Relaxed structures: Im-3m Nb(110) on Fm-3m PtSn2(110)

4 cells of Nb(110) on 1 of PtSn2(110), with [1-10] along [1-10]; the film is strained by −2.0% and −2.0% in the plane and +3.5% along its normal. The learned potential PET-MAD placed the film on the substrate, for up to three pairs of terminations. DFT then relaxed up to 6 Å on each side of the interface, with the rest of the substrate held and the rest of the film rigid, and the same atoms of each slab alone.

The interface (20 Nb, 6 Pt and 12 Sn atoms), relaxed in r2SCAN+rVV10:
38
Lattice="4.5643 0 0 0 6.4549 0 0 0 38.4" pbc="T T F"
Sn 4.561 1.588 7.544
Sn 4.56 4.866 7.555
Pt 2.278 3.232 7.811
Sn 2.281 1.593 9.905
Sn 2.282 4.865 9.908
Pt 0 0.002 9.987
Sn 0 1.614 12.202
Pt 2.282 3.228 12.202
Sn 0 4.841 12.202
Pt 0 0 14.484
Sn 2.282 1.614 14.484
Sn 2.282 4.841 14.484
Pt 2.282 3.227 16.718
Sn 0 1.597 16.785
Sn 0 4.858 16.784
Sn 2.281 1.677 19.039
Sn 2.282 4.777 19.039
Pt 4.564 -0.001 19.085
Nb 2.281 0 21.385
Nb 4.563 1.645 21.356
Nb 4.564 4.809 21.356
Nb 2.281 3.227 21.507
Nb 4.563 0 23.757
Nb 2.281 1.597 23.803
Nb 4.563 3.228 23.794
Nb 2.281 4.857 23.803
Nb 2.281 0.001 26.189
Nb 4.563 1.614 26.189
Nb 2.281 3.228 26.189
Nb 4.563 4.842 26.189
Nb 4.563 0 28.6
Nb 2.28 1.614 28.6
Nb 4.563 3.228 28.6
Nb 2.28 4.841 28.6
Nb 4.561 1.611 30.888
Nb 2.279 3.224 30.888
Nb 4.561 4.838 30.888
Nb 2.279 6.452 30.888

The slab of Fm-3m PtSn2(110) alone (6 Pt and 12 Sn atoms), relaxed in r2SCAN+rVV10:
18
Lattice="4.5643 0 0 0 6.4549 0 0 0 25.6" pbc="T T F"
Sn 4.561 1.588 7.005
Sn 4.56 4.866 7.016
Pt 2.278 3.232 7.272
Pt 0 0.002 9.448
Sn 2.281 1.593 9.366
Sn 2.282 4.865 9.369
Sn 0 1.614 11.663
Pt 2.282 3.228 11.663
Sn 0 4.841 11.663
Pt 0 0 13.945
Sn 2.282 1.614 13.945
Sn 2.282 4.841 13.945
Pt 2.281 3.228 16.124
Sn 4.563 1.647 16.246
Sn 4.563 4.809 16.246
Pt 4.56 0.001 18.29
Sn 2.279 1.648 18.601
Sn 2.28 4.807 18.602

The strained slab of Im-3m Nb(110) alone (20 Nb atoms), relaxed in r2SCAN+rVV10:
20
Lattice="4.5643 0 0 0 6.4549 0 0 0 22.4" pbc="T T F"
Nb 0.002 1.612 6.491
Nb 2.284 3.226 6.491
Nb 0.002 4.84 6.491
Nb 2.284 6.453 6.491
Nb 2.284 1.613 8.804
Nb 0.002 3.227 8.804
Nb 2.284 4.84 8.804
Nb 0.002 6.454 8.804
Nb 2.284 0 11.197
Nb 0.002 1.614 11.197
Nb 2.284 3.228 11.197
Nb 0.002 4.841 11.197
Nb 0.001 0 13.608
Nb 2.284 1.613 13.608
Nb 0.001 3.227 13.608
Nb 2.284 4.841 13.608
Nb 0 1.61 15.896
Nb 2.282 3.224 15.896
Nb 0 4.838 15.896
Nb 2.282 6.451 15.896
